Computed properties of Ba2Ag8ZnHg (P-6m2)

Ba2Ag8ZnHg was derived from SrAg4Zn (P-6m2; itself a constructed crystal) by replacing 50% of the Zn by Hg in an ordered pattern, then replacing Sr by Ba.

Method
Our DFT code relaxed the cell in PBEsol, with our DFT code's soft PAW datasets, plane waves to 420 eV, Gaussian smearing of 0.1 eV. A copy was also relaxed with the hybrid HSE06 (our DFT code) and the machine-learned potential PET-MAD-S 1.6.

Computing times, on virtual CPUs of a shared Intel Xeon server
Method | k-points | One run
PBEsol (our DFT code) | 7×7×4 | 95 s on 1 CPU
r2SCAN (our DFT code) | 7×7×4 | 2.7 min on 1 CPU
mBEEF (VASP) | 7×7×4 | not given
HSE06 (our DFT code) | 7×7×4 | 3.3 min on 16 CPUs
PET-MAD-S 1.6 | n/a | under 1 s on 1 CPU
One run is the wall time to compute the 12-atom cell from scratch, at fixed geometry with those k-points, plus any analysis of its bands, orbitals and charges, which differs between methods.

HSE06 tends to make a metal's bands too wide and its moments too large, so a GGA is often nearer to measurement. The density of states is a broadened average over interpolated bands, and can be 20% or more from the value at the Fermi level itself.

Structure
{"space_group": "P-6m2 (No. 187)", "abc_angstrom": [5.834, 5.834, 8.92], "angles": [90, 90, 120], "sites": [["Hg", "1e", 0.6667, 0.3333, 0], ["Zn", "1f", 0.6667, 0.3333, 0.5], ["Ba", "1a", 0, 0, 0], ["Ba", "1b", 0, 0, 0.5], ["Ag", "1c", 0.3333, 0.6667, 0], ["Ag", "1d", 0.3333, 0.6667, 0.5], ["Ag", "6n", 0.5004, 0.0008, 0.2569]]}

Properties
Property | PBEsol | HSE06 | PET-MAD-S 1.6
Formation energy (eV/atom) | −0.186 | −0.193 | −0.187
Volume per atom (Å³) | 21.91 | 23.53 | 22.90
Bulk modulus (GPa) | 69 | n/a | 56
Density of states within 0.4 eV of E_F (states/eV per atom) | 0.42 | 0.34 | n/a
Shear modulus (GPa) | 24 | n/a | 20

It has no band gap in PBEsol. It has none in HSE06 either. BLYP in the program VASP disagrees on the volume per atom, giving 25.57 Å³.

Stability
At 0 K, PBEsol finds no imaginary vibration at the zone centre.